Relaxed structures: R-3m BaTiF6(11-20) on F-43m AlAs(110)

4 cells of BaTiF6(11-20) on 5 of AlAs(110), with [0001] along [1-1-2]; the film is strained by −3.3% and −3.6% in the plane and +2.4% along its normal. The learned potential PET-MAD placed the film on the substrate, for up to three pairs of terminations. DFT then relaxed up to 6 Å on each side of the interface, with the rest of the substrate held and the rest of the film rigid, and the same atoms of each slab alone.

The strained slab of R-3m BaTiF6(11-20) alone (20 Ba, 120 F and 20 Ti atoms), relaxed in r2SCAN+rVV10:
160
Lattice="4.0073 5.6672 0 -12.0219 11.3344 0 0 0 32" pbc="T T F"
F 0.625 6.235 7.1
F -7.392 9.07 7.101
F -1.38 10.488 7.102
F -9.395 13.32 7.102
F 0.276 3.486 7.313
F -1.727 7.739 7.313
F -9.743 10.572 7.313
F -3.734 11.988 7.311
F 0.392 0.685 8.132
F -1.612 4.936 8.129
F -3.615 9.188 8.132
F -5.62 13.438 8.132
Ti 0.252 4.973 8.371
Ti -7.763 7.807 8.371
Ti -1.751 9.225 8.372
Ti -9.767 12.057 8.373
Ba -1.728 2.122 8.662
F 2.108 4.977 8.693
Ba -3.731 6.373 8.662
F -5.906 7.809 8.689
F 0.105 9.228 8.691
Ba -5.736 10.622 8.662
F -7.91 12.062 8.693
Ba -7.74 14.873 8.662
F 0.129 6.378 9.642
F -7.884 9.21 9.643
F -1.873 10.628 9.644
F -9.89 13.461 9.644
F 0.003 3.812 9.862
F -1.999 8.062 9.862
F -10.013 10.894 9.862
F -4.003 12.311 9.861
F -0.576 1.225 10.926
F -2.58 5.475 10.926
F -4.583 9.726 10.926
F -6.587 13.976 10.926
F -2.691 2.821 11.069
F -4.695 7.071 11.068
F -6.698 11.321 11.069
F -8.701 15.572 11.069
F 1.431 5.618 12.141
F -6.584 8.451 12.142
F -0.573 9.868 12.142
F -8.588 12.702 12.141
Ba 1.247 2.822 12.2
Ba -0.756 7.072 12.199
Ba -8.771 9.905 12.199
Ba -2.76 11.322 12.199
Ti -2.73 4.218 12.314
Ti 3.281 5.635 12.314
Ti -4.734 8.469 12.314
Ti -6.737 12.719 12.313
F -0.883 4.302 12.398
F -2.887 8.552 12.398
F -10.901 11.386 12.398
F -4.891 12.803 12.398
F -0.735 1.294 13.602
F -2.876 2.899 13.598
F -2.739 5.545 13.602
F -4.88 7.149 13.598
F -4.742 9.795 13.602
F -6.883 11.4 13.598
F -6.746 14.045 13.602
F -8.887 15.65 13.598
F 0.116 3.612 14.732
F 0.257 6.259 14.736
F -1.887 7.862 14.732
F -7.757 9.092 14.736
F -1.746 10.509 14.736
F -9.902 10.696 14.732
F -3.891 12.113 14.732
F -9.761 13.342 14.736
Ba -1.813 2.098 16.048
Ti 0.192 4.933 16.049
F 2.042 5.005 16.041
Ba -3.817 6.348 16.048
Ti -7.822 7.766 16.049
F -5.973 7.838 16.041
Ti -1.812 9.183 16.049
F 0.038 9.255 16.041
Ba -5.82 10.599 16.048
Ti -9.826 12.017 16.049
F -7.976 12.089 16.041
Ba -7.824 14.849 16.048
F 0.345 0.605 16.057
F -1.659 4.855 16.057
F -3.662 9.105 16.057
F -5.666 13.356 16.057
F 0.13 3.607 17.361
F 0.267 6.253 17.365
F -1.874 7.858 17.361
F -7.748 9.086 17.365
F -1.737 10.503 17.365
F -9.889 10.691 17.361
F -3.878 12.108 17.361
F -9.752 13.337 17.365
F -0.745 1.3 18.499
F -2.889 2.904 18.494
F -2.748 5.55 18.499
F -4.893 7.154 18.494
F -4.752 9.8 18.499
F -6.896 11.404 18.494
F -6.755 14.051 18.499
F -8.9 15.655 18.494
Ba 1.193 2.806 19.811
Ti -2.813 4.224 19.811
F -0.964 4.296 19.804
F 1.347 5.563 19.819
Ti 3.198 5.641 19.811
Ba -0.811 7.057 19.811
F -6.668 8.397 19.819
Ti -4.817 8.475 19.811
F -2.967 8.547 19.804
F -0.657 9.814 19.819
Ba -8.826 9.89 19.811
Ba -2.815 11.307 19.811
F -10.982 11.38 19.804
F -8.671 12.647 19.819
Ti -6.821 12.725 19.811
F -4.971 12.797 19.804
F -0.75 1.295 21.115
F -2.854 2.89 21.102
F -2.754 5.545 21.115
F -4.857 7.14 21.102
F -4.758 9.796 21.115
F -6.861 11.391 21.102
F -6.761 14.046 21.115
F -8.865 15.641 21.102
F 0.107 3.665 22.312
F 0.246 6.233 22.332
F -1.897 7.915 22.312
F -7.769 9.066 22.332
F -1.758 10.483 22.332
F -9.911 10.749 22.312
F -3.9 12.166 22.312
F -9.772 13.317 22.332
Ba -1.811 2.102 23.469
Ba -3.815 6.352 23.469
Ba -5.818 10.602 23.469
Ba -7.822 14.853 23.469
F 0.323 0.7 23.726
Ti 0.193 4.938 23.717
F 2.066 4.919 23.674
F -1.68 4.951 23.726
Ti -7.821 7.771 23.717
F -5.949 7.753 23.674
F -3.684 9.201 23.726
Ti -1.81 9.188 23.717
F 0.062 9.169 23.674
Ti -9.825 12.021 23.717
F -7.952 12.003 23.674
F -5.688 13.451 23.726
F 0.033 3.558 24.906
F 0.389 6.297 24.926
F -1.971 7.809 24.906
F -7.626 9.131 24.926
F -1.615 10.547 24.926
F -9.986 10.642 24.906
F -3.975 12.059 24.906
F -9.629 13.381 24.926
